Relaxed structures from a DFT study of the D022 Al3Ti(112) / 7.3 Cl atoms per nm² / D022 Al3Ti(112) junction

They can include metastable forms and reference structures, such as a clean host or a free molecule. Learned potentials proposed many of the starting structures, and made any amorphous part.

The stack (Al90Cl6Ti30), relaxed in r2SCAN under constraints:
126
Lattice="7.4091 0 0 -2.9722 11.0895 0 0 0 38" pbc="T T F"
Ti 3.45 0.272 6.5
Al 0.732 1.196 6.5
Al 5.424 2.12 6.5
Al 2.707 3.045 6.5
Ti -0.011 3.969 6.5
Al 4.681 4.893 6.5
Al 1.964 5.817 6.5
Al -0.754 6.741 6.5
Ti 3.938 7.665 6.5
Al 1.221 8.589 6.5
Al -1.497 9.513 6.5
Al 3.195 10.438 6.5
Al 5.18 0.403 8.786
Al 2.463 1.327 8.786
Al -0.255 2.251 8.786
Ti 4.437 3.175 8.786
Al 1.72 4.099 8.786
Al -0.998 5.023 8.786
Al 3.694 5.947 8.786
Ti 0.976 6.871 8.786
Al -1.741 7.796 8.786
Al 2.951 8.72 8.786
Al 0.233 9.644 8.786
Ti -2.484 10.568 8.786
Al 6.902 0.544 11.081
Al 4.19 1.454 11.074
Ti 1.476 2.381 11.068
Al 6.163 3.312 11.084
Al 3.442 4.24 11.081
Al 0.729 5.151 11.074
Ti 5.424 6.077 11.069
Al 2.703 7.008 11.084
Al -0.018 7.937 11.081
Al 4.678 8.847 11.074
Ti 1.964 9.774 11.069
Al -0.757 10.705 11.084
Al 3.201 2.522 13.331
Al 0.47 3.458 13.332
Al -0.259 6.218 13.331
Al 4.418 7.155 13.332
Al 3.689 9.915 13.331
Al 0.958 10.851 13.332
Al 1.227 0.704 13.363
Ti 5.916 1.602 13.438
Al 5.175 4.401 13.363
Ti 2.456 5.299 13.438
Al 1.715 8.097 13.363
Ti -1.004 8.995 13.438
Al 4.796 2.825 15.596
Al 2.162 3.534 15.581
Al 1.335 6.522 15.596
Al -1.298 7.23 15.581
Al -2.126 10.219 15.596
Al 2.65 10.927 15.581
Ti 2.976 0.82 15.669
Al 0.223 1.761 15.723
Ti -0.485 4.516 15.669
Al 4.172 5.457 15.724
Ti 3.464 8.213 15.669
Al 0.711 9.153 15.724
Cl 3.014 0.864 18.039
Cl 6.637 1.194 18.042
Cl -0.445 4.56 18.039
Cl 3.178 4.891 18.039
Cl 3.504 8.257 18.039
Cl -0.282 8.588 18.039
Ti 2.974 0.819 20.409
Al 0.221 1.759 20.353
Ti -0.486 4.515 20.409
Al 4.17 5.455 20.353
Ti 3.463 8.212 20.409
Al 0.71 9.152 20.353
Al 4.794 2.824 20.482
Al 2.16 3.532 20.498
Al 1.334 6.521 20.482
Al -1.3 7.228 20.498
Al -2.127 10.217 20.482
Al 2.648 10.925 20.497
Ti 5.915 1.601 22.64
Ti 2.455 5.297 22.64
Ti -1.006 8.994 22.64
Al 1.225 0.703 22.715
Al 3.2 2.52 22.747
Al 0.468 3.457 22.747
Al 5.174 4.4 22.715
Al -0.261 6.217 22.747
Al 4.417 7.154 22.746
Al 1.713 8.096 22.715
Al 3.688 9.913 22.747
Al 0.957 10.85 22.746
Al 6.901 0.542 24.997
Al 4.188 1.453 25.005
Ti 1.474 2.379 25.01
Al 6.162 3.31 24.995
Al 3.441 4.238 24.997
Al 0.728 5.149 25.005
Ti 5.423 6.076 25.01
Al 2.702 7.007 24.995
Al -0.02 7.935 24.997
Al 4.677 8.846 25.005
Ti 1.962 9.772 25.01
Al -0.759 10.703 24.995
Al 5.179 0.401 27.293
Al 2.461 1.325 27.293
Al -0.256 2.249 27.293
Ti 4.436 3.173 27.293
Al 1.718 4.097 27.293
Al -0.999 5.021 27.293
Al 3.692 5.945 27.293
Ti 0.975 6.87 27.293
Al -1.742 7.794 27.293
Al 2.949 8.718 27.293
Al 0.232 9.642 27.293
Ti -2.485 10.566 27.293
Ti 3.448 0.27 29.579
Al 0.731 1.194 29.579
Al 5.423 2.119 29.579
Al 2.705 3.043 29.579
Ti -0.012 3.967 29.579
Al 4.68 4.891 29.579
Al 1.962 5.815 29.579
Al -0.755 6.739 29.579
Ti 3.937 7.663 29.579
Al 1.219 8.587 29.579
Al -1.498 9.512 29.579
Al 3.194 10.436 29.579

The stack (Al90Cl6Ti30), relaxed in r2SCAN under constraints:
126
Lattice="7.4091 0 0 -2.9722 11.0895 0 0 0 38" pbc="T T F"
Ti 3.45 0.272 6.5
Al 0.732 1.196 6.5
Al 5.424 2.12 6.5
Al 2.707 3.045 6.5
Ti -0.011 3.969 6.5
Al 4.681 4.893 6.5
Al 1.964 5.817 6.5
Al -0.754 6.741 6.5
Ti 3.938 7.665 6.5
Al 1.221 8.589 6.5
Al -1.497 9.513 6.5
Al 3.195 10.438 6.5
Al 5.18 0.403 8.786
Al 2.463 1.327 8.786
Al -0.255 2.251 8.786
Ti 4.437 3.175 8.786
Al 1.72 4.099 8.786
Al -0.998 5.023 8.786
Al 3.694 5.947 8.786
Ti 0.976 6.871 8.786
Al -1.741 7.796 8.786
Al 2.951 8.72 8.786
Al 0.233 9.644 8.786
Ti -2.484 10.568 8.786
Al 6.903 0.544 11.081
Al 4.19 1.455 11.074
Ti 1.476 2.381 11.069
Al 6.164 3.312 11.084
Al 3.442 4.24 11.082
Al 0.729 5.151 11.074
Ti 5.424 6.078 11.069
Al 2.703 7.009 11.084
Al -0.018 7.937 11.082
Al 4.678 8.848 11.074
Ti 1.964 9.774 11.069
Al -0.757 10.705 11.084
Al 3.202 2.522 13.331
Al 0.47 3.459 13.332
Al -0.259 6.219 13.331
Al 4.419 7.156 13.332
Al 3.69 9.915 13.331
Al 0.958 10.853 13.331
Al 1.227 0.705 13.364
Ti 5.917 1.603 13.438
Al 5.176 4.401 13.364
Ti 2.456 5.299 13.438
Al 1.715 8.098 13.363
Ti -1.004 8.996 13.438
Al 4.797 2.826 15.596
Al 2.162 3.534 15.581
Al 1.336 6.522 15.596
Al -1.298 7.231 15.581
Al -2.124 10.219 15.596
Al 2.651 10.926 15.579
Ti 2.977 0.821 15.669
Al 0.223 1.76 15.726
Ti -0.484 4.517 15.669
Al 4.172 5.457 15.725
Ti 3.465 8.214 15.669
Al 0.711 9.153 15.725
Cl 3.02 0.867 18.038
Cl 6.641 1.203 18.037
Cl -0.441 4.566 18.038
Cl 3.178 4.895 18.034
Cl 3.507 8.26 18.038
Cl -0.283 8.591 18.034
Ti 2.982 0.824 20.408
Al 0.229 1.765 20.354
Ti -0.479 4.521 20.408
Al 4.178 5.461 20.356
Ti 3.47 8.217 20.408
Al 0.718 9.158 20.356
Al 4.803 2.829 20.479
Al 2.168 3.538 20.496
Al 1.342 6.526 20.48
Al -1.292 7.235 20.496
Al -2.119 10.223 20.48
Al 2.656 10.931 20.497
Ti 5.923 1.607 22.64
Ti 2.462 5.304 22.64
Ti -0.998 9 22.64
Al 1.233 0.709 22.714
Al 3.207 2.527 22.746
Al 0.476 3.464 22.746
Al 5.182 4.406 22.714
Al -0.253 6.223 22.746
Al 4.425 7.16 22.746
Al 1.721 8.102 22.714
Al 3.696 9.92 22.747
Al 0.964 10.857 22.746
Al 6.909 0.549 24.997
Al 4.196 1.459 25.004
Ti 1.482 2.386 25.009
Al 6.17 3.317 24.994
Al 3.449 4.245 24.997
Al 0.736 5.156 25.004
Ti 5.431 6.082 25.01
Al 2.71 7.014 24.995
Al -0.012 7.941 24.997
Al 4.685 8.852 25.005
Ti 1.971 9.779 25.01
Al -0.751 10.71 24.995
Al 5.187 0.408 27.293
Al 2.469 1.332 27.293
Al -0.248 2.256 27.293
Ti 4.444 3.18 27.293
Al 1.726 4.104 27.293
Al -0.991 5.028 27.293
Al 3.701 5.952 27.293
Ti 0.983 6.876 27.293
Al -1.734 7.801 27.293
Al 2.958 8.725 27.293
Al 0.24 9.649 27.293
Ti -2.477 10.573 27.293
Ti 3.456 0.277 29.579
Al 0.739 1.201 29.579
Al 5.431 2.125 29.579
Al 2.713 3.05 29.579
Ti -0.004 3.974 29.579
Al 4.688 4.898 29.579
Al 1.97 5.822 29.579
Al -0.747 6.746 29.579
Ti 3.945 7.67 29.579
Al 1.227 8.594 29.579
Al -1.49 9.518 29.579
Al 3.202 10.442 29.579

The stack (Al90Cl6Ti30), relaxed in r2SCAN under constraints:
126
Lattice="7.4091 0 0 -2.9722 11.0895 0 0 0 38" pbc="T T F"
Ti 3.45 0.272 6.5
Al 0.732 1.196 6.5
Al 5.424 2.12 6.5
Al 2.707 3.045 6.5
Ti -0.011 3.969 6.5
Al 4.681 4.893 6.5
Al 1.964 5.817 6.5
Al -0.754 6.741 6.5
Ti 3.938 7.665 6.5
Al 1.221 8.589 6.5
Al -1.497 9.513 6.5
Al 3.195 10.438 6.5
Al 5.18 0.403 8.786
Al 2.463 1.327 8.786
Al -0.255 2.251 8.786
Ti 4.437 3.175 8.786
Al 1.72 4.099 8.786
Al -0.998 5.023 8.786
Al 3.694 5.947 8.786
Ti 0.976 6.871 8.786
Al -1.741 7.796 8.786
Al 2.951 8.72 8.786
Al 0.233 9.644 8.786
Ti -2.484 10.568 8.786
Al 6.903 0.543 11.082
Al 4.19 1.455 11.074
Ti 1.475 2.381 11.069
Al 6.163 3.312 11.083
Al 3.442 4.24 11.081
Al 0.729 5.151 11.074
Ti 5.424 6.078 11.068
Al 2.703 7.009 11.084
Al -0.018 7.937 11.081
Al 4.678 8.848 11.074
Ti 1.964 9.774 11.069
Al -0.757 10.705 11.084
Al 3.201 2.522 13.331
Al 0.469 3.459 13.332
Al -0.26 6.219 13.331
Al 4.418 7.155 13.331
Al 3.689 9.915 13.331
Al 0.958 10.852 13.332
Al 1.226 0.704 13.364
Ti 5.916 1.602 13.438
Al 5.175 4.401 13.363
Ti 2.456 5.299 13.437
Al 1.715 8.097 13.364
Ti -1.004 8.995 13.438
Al 4.795 2.825 15.597
Al 2.161 3.534 15.581
Al 1.336 6.521 15.597
Al -1.298 7.23 15.581
Al -2.125 10.217 15.597
Al 2.65 10.927 15.582
Ti 2.975 0.82 15.669
Al 0.222 1.76 15.724
Ti -0.485 4.516 15.669
Al 4.172 5.457 15.721
Ti 3.464 8.212 15.669
Al 0.711 9.153 15.723
Cl 3.015 0.864 18.039
Cl 6.634 1.195 18.035
Cl -0.446 4.56 18.039
Cl 3.172 4.892 18.046
Cl 3.503 8.257 18.039
Cl -0.288 8.589 18.038
Ti 2.974 0.819 20.408
Al 0.222 1.759 20.355
Ti -0.487 4.515 20.408
Al 4.17 5.456 20.352
Ti 3.462 8.212 20.408
Al 0.709 9.152 20.354
Al 4.795 2.824 20.481
Al 2.161 3.533 20.495
Al 1.334 6.521 20.481
Al -1.301 7.229 20.496
Al -2.127 10.217 20.48
Al 2.648 10.926 20.497
Ti 5.915 1.601 22.64
Ti 2.454 5.298 22.639
Ti -1.006 8.994 22.64
Al 1.225 0.703 22.714
Al 3.199 2.521 22.746
Al 0.468 3.458 22.746
Al 5.173 4.4 22.714
Al -0.261 6.218 22.746
Al 4.416 7.155 22.746
Al 1.713 8.097 22.714
Al 3.688 9.914 22.746
Al 0.956 10.851 22.746
Al 6.901 0.543 24.997
Al 4.188 1.454 25.004
Ti 1.474 2.38 25.009
Al 6.162 3.311 24.994
Al 3.44 4.239 24.997
Al 0.728 5.15 25.004
Ti 5.422 6.076 25.009
Al 2.701 7.008 24.995
Al -0.02 7.935 24.997
Al 4.676 8.847 25.004
Ti 1.962 9.773 25.009
Al -0.759 10.704 24.995
Al 5.178 0.402 27.293
Al 2.461 1.326 27.293
Al -0.256 2.25 27.293
Ti 4.435 3.174 27.293
Al 1.718 4.098 27.293
Al -0.999 5.022 27.293
Al 3.692 5.946 27.293
Ti 0.975 6.87 27.293
Al -1.743 7.795 27.293
Al 2.949 8.719 27.293
Al 0.232 9.643 27.293
Ti -2.486 10.567 27.293
Ti 3.448 0.271 29.579
Al 0.731 1.195 29.579
Al 5.422 2.119 29.579
Al 2.705 3.044 29.579
Ti -0.012 3.968 29.579
Al 4.679 4.892 29.579
Al 1.962 5.816 29.579
Al -0.755 6.74 29.579
Ti 3.936 7.664 29.579
Al 1.219 8.588 29.579
Al -1.498 9.512 29.579
Al 3.193 10.437 29.579

The stack (Al90Cl6Ti30), relaxed in r2SCAN under constraints:
126
Lattice="7.4091 0 0 -2.9722 11.0895 0 0 0 38" pbc="T T F"
Ti 3.45 0.272 6.5
Al 0.732 1.196 6.5
Al 5.424 2.12 6.5
Al 2.707 3.045 6.5
Ti -0.011 3.969 6.5
Al 4.681 4.893 6.5
Al 1.964 5.817 6.5
Al -0.754 6.741 6.5
Ti 3.938 7.665 6.5
Al 1.221 8.589 6.5
Al -1.497 9.513 6.5
Al 3.195 10.438 6.5
Al 5.18 0.403 8.786
Al 2.463 1.327 8.786
Al -0.255 2.251 8.786
Ti 4.437 3.175 8.786
Al 1.72 4.099 8.786
Al -0.998 5.023 8.786
Al 3.694 5.947 8.786
Ti 0.976 6.871 8.786
Al -1.741 7.796 8.786
Al 2.951 8.72 8.786
Al 0.233 9.644 8.786
Ti -2.484 10.568 8.786
Al 6.902 0.543 11.078
Al 4.189 1.457 11.082
Ti 1.479 2.38 11.067
Al 6.173 3.308 11.075
Al 3.441 4.239 11.078
Al 0.728 5.154 11.082
Ti 5.427 6.077 11.067
Al 2.713 7.005 11.075
Al -0.019 7.936 11.078
Al 4.677 8.85 11.082
Ti 1.967 9.773 11.067
Al -0.748 10.701 11.075
Al 1.223 0.673 13.328
Al 0.47 3.457 13.335
Al 5.171 4.37 13.328
Al 4.418 7.154 13.335
Al 1.711 8.066 13.328
Al 0.958 10.85 13.335
Ti 5.912 1.598 13.437
Al 3.171 2.522 13.352
Ti 2.452 5.294 13.437
Al -0.289 6.218 13.352
Ti -1.009 8.991 13.437
Al 3.659 9.914 13.352
Al 0.281 1.77 15.568
Al 4.758 2.808 15.598
Al 4.23 5.466 15.568
Al 1.297 6.505 15.598
Al 0.77 9.163 15.568
Al -2.163 10.201 15.598
Ti 2.944 0.787 15.711
Al 2.173 3.577 15.677
Ti -0.516 4.483 15.711
Al -1.287 7.273 15.677
Ti 3.432 8.18 15.711
Al 2.661 10.97 15.677
Cl 2.809 0.665 18.048
Cl -0.651 4.361 18.048
Cl 3.297 8.059 18.048
Cl 6.248 0.867 18.149
Cl 2.787 4.565 18.149
Cl -0.673 8.261 18.149
Ti 6.113 0.746 20.486
Al 3.423 1.653 20.52
Ti 2.652 4.443 20.486
Al -0.037 5.349 20.52
Ti -0.808 8.139 20.486
Al 3.911 9.045 20.52
Al 0.839 2.421 20.599
Al 5.315 3.46 20.629
Al 4.787 6.118 20.599
Al 1.854 7.156 20.629
Al 1.327 9.814 20.599
Al -1.606 10.853 20.629
Al 2.425 2.708 22.845
Ti -0.316 3.632 22.76
Al -1.035 6.404 22.845
Ti 3.633 7.328 22.76
Al 2.913 10.101 22.845
Ti 0.172 11.025 22.76
Al 0.425 0.86 22.869
Al 5.127 1.772 22.862
Al 4.374 4.556 22.869
Al 1.666 5.469 22.862
Al 0.913 8.253 22.869
Al -1.794 9.165 22.862
Al 4.868 0.076 25.114
Al 2.155 0.99 25.118
Al 6.832 1.921 25.122
Ti 4.117 2.849 25.129
Al 1.407 3.772 25.114
Al 6.104 4.686 25.118
Al 3.371 5.617 25.122
Ti 0.657 6.545 25.129
Al 5.356 7.469 25.114
Al 2.643 8.383 25.118
Al -0.089 9.314 25.122
Ti 4.606 10.242 25.129
Al 6.594 0.206 27.41
Al 3.877 1.13 27.41
Ti 1.159 2.054 27.41
Al 5.851 2.979 27.41
Al 3.134 3.903 27.41
Al 0.416 4.827 27.41
Ti 5.108 5.751 27.41
Al 2.391 6.675 27.41
Al -0.327 7.599 27.41
Al 4.365 8.523 27.41
Ti 1.648 9.447 27.41
Al -1.07 10.372 27.41
Al 0.915 0.337 29.696
Ti 5.607 1.261 29.696
Al 2.89 2.185 29.696
Al 0.172 3.109 29.696
Al 4.864 4.033 29.696
Ti 2.146 4.957 29.696
Al -0.571 5.881 29.696
Al 4.121 6.805 29.696
Al 1.403 7.73 29.696
Ti -1.314 8.654 29.696
Al 3.378 9.578 29.696
Al 0.66 10.502 29.696

The stack (Al90Cl6Ti30), relaxed in r2SCAN under constraints:
126
Lattice="7.4091 0 0 -2.9722 11.0895 0 0 0 38" pbc="T T F"
Ti 3.45 0.272 6.5
Al 0.732 1.196 6.5
Al 5.424 2.12 6.5
Al 2.707 3.045 6.5
Ti -0.011 3.969 6.5
Al 4.681 4.893 6.5
Al 1.964 5.817 6.5
Al -0.754 6.741 6.5
Ti 3.938 7.665 6.5
Al 1.221 8.589 6.5
Al -1.497 9.513 6.5
Al 3.195 10.438 6.5
Al 5.18 0.403 8.786
Al 2.463 1.327 8.786
Al -0.255 2.251 8.786
Ti 4.437 3.175 8.786
Al 1.72 4.099 8.786
Al -0.998 5.023 8.786
Al 3.694 5.947 8.786
Ti 0.976 6.871 8.786
Al -1.741 7.796 8.786
Al 2.951 8.72 8.786
Al 0.233 9.644 8.786
Ti -2.484 10.568 8.786
Al 6.901 0.54 11.083
Al 4.191 1.45 11.08
Ti 1.474 2.386 11.086
Al 6.169 3.305 11.079
Al 3.439 4.237 11.067
Al 0.727 5.145 11.079
Ti 5.426 6.073 11.064
Al 2.711 7.005 11.068
Al -0.021 7.933 11.064
Al 4.672 8.853 11.079
Ti 1.963 9.775 11.079
Al -0.75 10.702 11.079
Al 1.217 0.669 13.337
Al 3.185 2.502 13.327
Al 5.179 4.359 13.33
Al -0.28 6.21 13.332
Al 4.411 7.159 13.315
Al 1.709 8.074 13.329
Ti 5.897 1.583 13.439
Al 0.446 3.471 13.378
Ti 2.451 5.291 13.406
Ti -1.008 8.982 13.383
Al 3.651 9.918 13.371
Al 0.951 10.842 13.364
Al 4.211 5.473 15.506
Al 0.245 1.752 15.562
Al 4.758 2.798 15.611
Al 2.189 3.538 15.611
Al 1.312 6.525 15.593
Al -1.278 7.248 15.564
Al 0.755 9.165 15.594
Al -2.141 10.169 15.576
Ti 2.896 0.785 15.745
Ti 3.464 8.159 15.719
Ti -0.514 4.497 15.815
Al 2.665 10.964 15.788
Cl 1.46 4.694 17.521
Cl 6.067 0.693 17.996
Cl 2.455 0.772 18.144
Cl 3.645 8.08 18.085
Cl 5.787 4.516 18.202
Cl 0.563 7.921 18.775
Ti 2.537 8.114 20.479
Ti 2.077 0.742 20.555
Al 6.789 1.661 20.633
Ti 5.978 4.437 20.575
Al 4.182 2.421 20.7
Al 1.285 3.454 20.7
Al 3.311 5.365 20.727
Al 0.711 6.085 20.698
Al -0.172 9.085 20.682
Al 4.655 9.831 20.66
Al 1.79 10.861 20.7
Al 5.228 7.14 20.785
Al 3.779 0.845 22.946
Al 1.072 1.774 22.943
Al 5.779 2.698 22.947
Ti 3.04 3.627 22.905
Ti -0.425 7.321 22.888
Al 1.572 9.147 22.907
Ti 3.534 11.027 22.877
Al 0.321 4.535 22.968
Al 5.028 5.453 22.977
Al 2.307 6.402 22.96
Al 4.254 8.252 22.957
Al -1.169 10.109 22.963
Al 0.809 0.074 25.218
Al 5.505 0.985 25.217
Al 2.78 1.91 25.216
Ti 0.066 2.84 25.224
Al 4.763 3.763 25.223
Al 2.05 4.68 25.23
Al -0.682 5.608 25.227
Ti 4.011 6.54 25.23
Al 1.301 7.467 25.214
Al -1.412 8.375 25.226
Al 3.267 9.308 25.214
Ti 0.553 10.226 25.207
Al 2.538 0.197 27.51
Al -0.18 1.121 27.51
Ti 4.512 2.045 27.51
Al 1.795 2.969 27.51
Al -0.923 3.893 27.51
Al 3.769 4.817 27.51
Ti 1.052 5.741 27.51
Al -1.666 6.666 27.51
Al 3.026 7.59 27.51
Al 0.309 8.514 27.51
Ti -2.409 9.438 27.51
Al 2.283 10.362 27.51
Al 4.268 0.327 29.796
Ti 1.551 1.251 29.796
Al 6.242 2.175 29.796
Al 3.525 3.1 29.796
Al 0.808 4.024 29.796
Ti 5.499 4.948 29.796
Al 2.782 5.872 29.796
Al 0.065 6.796 29.796
Al 4.756 7.72 29.796
Ti 2.039 8.644 29.796
Al -0.679 9.568 29.796
Al 4.013 10.492 29.796

The stack (Al90Cl6Ti30), relaxed in r2SCAN under constraints:
126
Lattice="7.4091 0 0 -2.9722 11.0895 0 0 0 38" pbc="T T F"
Ti 3.45 0.272 6.5
Al 0.732 1.196 6.5
Al 5.424 2.12 6.5
Al 2.707 3.045 6.5
Ti -0.011 3.969 6.5
Al 4.681 4.893 6.5
Al 1.964 5.817 6.5
Al -0.754 6.741 6.5
Ti 3.938 7.665 6.5
Al 1.221 8.589 6.5
Al -1.497 9.513 6.5
Al 3.195 10.438 6.5
Al 5.18 0.403 8.786
Al 2.463 1.327 8.786
Al -0.255 2.251 8.786
Ti 4.437 3.175 8.786
Al 1.72 4.099 8.786
Al -0.998 5.023 8.786
Al 3.694 5.947 8.786
Ti 0.976 6.871 8.786
Al -1.741 7.796 8.786
Al 2.951 8.72 8.786
Al 0.233 9.644 8.786
Ti -2.484 10.568 8.786
Al 6.906 0.54 11.075
Al 4.191 1.454 11.077
Ti 1.478 2.381 11.075
Al 6.173 3.309 11.076
Al 3.445 4.237 11.075
Al 0.731 5.15 11.077
Ti 5.427 6.077 11.075
Al 2.713 7.005 11.076
Al -0.015 7.933 11.075
Al 4.68 8.847 11.077
Ti 1.966 9.774 11.075
Al -0.747 10.702 11.076
Al 1.226 0.683 13.34
Al 3.185 2.517 13.345
Al 0.47 3.458 13.344
Al 5.175 4.379 13.34
Al -0.275 6.214 13.345
Al 4.418 7.154 13.344
Al 1.715 8.076 13.34
Al 3.673 9.91 13.345
Al 0.958 10.851 13.344
Ti 5.914 1.6 13.411
Ti 2.453 5.296 13.411
Ti -1.007 8.993 13.411
Al 0.267 1.767 15.584
Al 4.772 2.816 15.614
Al 2.175 3.56 15.6
Al 4.215 5.464 15.584
Al 1.311 6.513 15.614
Al -1.286 7.256 15.6
Al 0.755 9.16 15.584
Al -2.149 10.209 15.614
Al 2.663 10.953 15.6
Ti 2.967 0.788 15.734
Ti -0.493 4.484 15.734
Ti 3.456 8.181 15.734
Cl 2.985 0.768 18.114
Cl -0.475 4.464 18.115
Cl 3.473 8.161 18.115
Cl 6.075 0.962 18.682
Cl 2.615 4.658 18.683
Cl -0.846 8.355 18.683
Ti 4.137 0.809 20.452
Ti 0.677 4.506 20.452
Ti 4.626 8.202 20.452
Al 3.385 3.558 20.645
Al -0.075 7.254 20.645
Al 3.874 10.951 20.645
Al 5.971 2.828 20.668
Al 2.51 6.524 20.668
Al -0.95 10.22 20.668
Al 1.419 1.791 20.753
Al 5.367 5.488 20.753
Al 1.907 9.184 20.753
Al 2.405 0.692 22.942
Ti -0.322 1.604 22.874
Al 4.373 2.534 22.948
Al 1.631 3.491 22.905
Al -1.055 4.389 22.942
Ti 3.626 5.3 22.874
Al 0.912 6.231 22.948
Al -1.83 7.187 22.905
Al 2.894 8.085 22.942
Ti 0.166 8.997 22.874
Al -2.548 9.927 22.948
Al 2.119 10.884 22.905
Al 0.676 0.564 25.208
Al 5.374 1.474 25.194
Ti 2.659 2.407 25.191
Al -0.054 3.331 25.196
Al 4.625 4.26 25.208
Al 1.913 5.17 25.194
Ti -0.801 6.103 25.191
Al 3.895 7.027 25.196
Al 1.164 7.957 25.208
Al -1.547 8.867 25.194
Ti 3.148 9.8 25.191
Al 0.435 10.724 25.196
Al 6.367 0.429 27.487
Al 3.65 1.353 27.487
Al 0.932 2.277 27.487
Ti 5.624 3.201 27.487
Al 2.907 4.125 27.487
Al 0.189 5.049 27.487
Al 4.881 5.973 27.487
Ti 2.164 6.897 27.487
Al -0.554 7.822 27.487
Al 4.138 8.746 27.487
Al 1.421 9.67 27.487
Ti -1.297 10.594 27.487
Ti 4.637 0.298 29.773
Al 1.92 1.222 29.773
Al 6.611 2.146 29.773
Al 3.894 3.071 29.773
Ti 1.177 3.995 29.773
Al 5.868 4.919 29.773
Al 3.151 5.843 29.773
Al 0.433 6.767 29.773
Ti 5.125 7.691 29.773
Al 2.408 8.615 29.773
Al -0.31 9.539 29.773
Al 4.382 10.464 29.773

The stack (Al90Cl6Ti30), relaxed in r2SCAN under constraints:
126
Lattice="7.4091 0 0 -2.9722 11.0895 0 0 0 38" pbc="T T F"
Ti 3.45 0.272 6.5
Al 0.732 1.196 6.5
Al 5.424 2.12 6.5
Al 2.707 3.045 6.5
Ti -0.011 3.969 6.5
Al 4.681 4.893 6.5
Al 1.964 5.817 6.5
Al -0.754 6.741 6.5
Ti 3.938 7.665 6.5
Al 1.221 8.589 6.5
Al -1.497 9.513 6.5
Al 3.195 10.438 6.5
Al 5.18 0.403 8.786
Al 2.463 1.327 8.786
Al -0.255 2.251 8.786
Ti 4.437 3.175 8.786
Al 1.72 4.099 8.786
Al -0.998 5.023 8.786
Al 3.694 5.947 8.786
Ti 0.976 6.871 8.786
Al -1.741 7.796 8.786
Al 2.951 8.72 8.786
Al 0.233 9.644 8.786
Ti -2.484 10.568 8.786
Al 6.907 0.54 11.071
Al 4.191 1.453 11.072
Ti 1.473 2.382 11.08
Al 6.176 3.307 11.079
Al 3.445 4.238 11.068
Al 0.735 5.144 11.074
Ti 5.423 6.082 11.082
Al 2.71 7.01 11.084
Al -0.018 7.941 11.073
Al 4.676 8.854 11.083
Ti 1.967 9.775 11.069
Al -0.747 10.704 11.076
Al 1.233 0.674 13.327
Al 3.196 2.518 13.327
Al 5.19 4.367 13.328
Al -0.238 6.203 13.312
Al 0.967 10.847 13.347
Ti 5.921 1.603 13.398
Al 0.467 3.467 13.377
Ti 2.475 5.298 13.399
Al 4.407 7.173 13.357
Al 1.72 8.09 13.359
Ti -1.01 9 13.423
Al 3.695 9.917 13.361
Al 2.188 3.567 15.541
Al -1.228 7.225 15.509
Al 0.279 1.714 15.615
Al 4.787 2.798 15.624
Al 4.234 5.425 15.612
Al 1.357 6.479 15.636
Al 0.747 9.16 15.607
Al 2.65 10.959 15.55
Ti 3.49 8.182 15.738
Al -2.103 10.191 15.721
Ti 2.969 0.822 15.75
Ti -0.485 4.495 15.837
Cl 6.595 2.554 17.537
Cl 3.094 6.306 17.518
Cl 4.951 8.916 17.71
Cl 2.942 1.128 18.19
Cl -0.541 5.604 18.295
Cl 1.633 8.867 18.899
Ti 2.879 1.542 20.637
Ti -0.579 5.284 20.662
Ti 3.332 8.963 20.748
Al 5.596 0.61 20.846
Al 0.211 2.503 20.81
Al 4.978 3.279 20.766
Al 2.163 4.257 20.788
Al 4.162 6.194 20.83
Al 0.649 9.908 20.816
Al -1.994 10.686 20.77
Al 1.582 6.884 20.85
Al -1.383 8.017 20.888
Ti 3.873 4.467 23.05
Ti 0.411 8.148 22.998
Ti -0.083 0.778 23.056
Al 4.598 1.692 23.065
Al 1.904 2.608 23.057
Al -0.819 3.539 23.064
Al 1.159 5.352 23.081
Al -1.548 6.291 23.084
Al 3.148 7.237 23.093
Al -2.327 9.09 23.097
Al 2.381 10.002 23.065
Al -0.354 10.949 23.078
Al 1.639 0.911 25.346
Al 3.606 2.749 25.344
Ti 0.897 3.676 25.345
Al 0.151 6.44 25.347
Al 2.131 8.298 25.349
Al -0.581 9.208 25.348
Ti 1.38 11.066 25.342
Al 6.329 1.827 25.353
Al 5.592 4.603 25.351
Al 2.878 5.518 25.36
Ti 4.846 7.372 25.359
Al 4.096 10.142 25.354
Al 6.086 0.108 27.639
Al 3.369 1.032 27.639
Al 0.651 1.956 27.639
Ti 5.343 2.88 27.639
Al 2.626 3.804 27.639
Al -0.092 4.729 27.639
Al 4.6 5.653 27.639
Ti 1.883 6.577 27.639
Al -0.835 7.501 27.639
Al 3.857 8.425 27.639
Al 1.14 9.349 27.639
Ti -1.578 10.273 27.639
Al 0.407 0.238 29.926
Al 5.099 1.162 29.926
Ti 2.382 2.087 29.926
Al -0.336 3.011 29.926
Al 4.356 3.935 29.926
Al 1.638 4.859 29.926
Ti -1.079 5.783 29.926
Al 3.613 6.707 29.926
Al 0.895 7.631 29.926
Al -1.822 8.555 29.926
Ti 2.87 9.48 29.926
Al 0.152 10.404 29.926
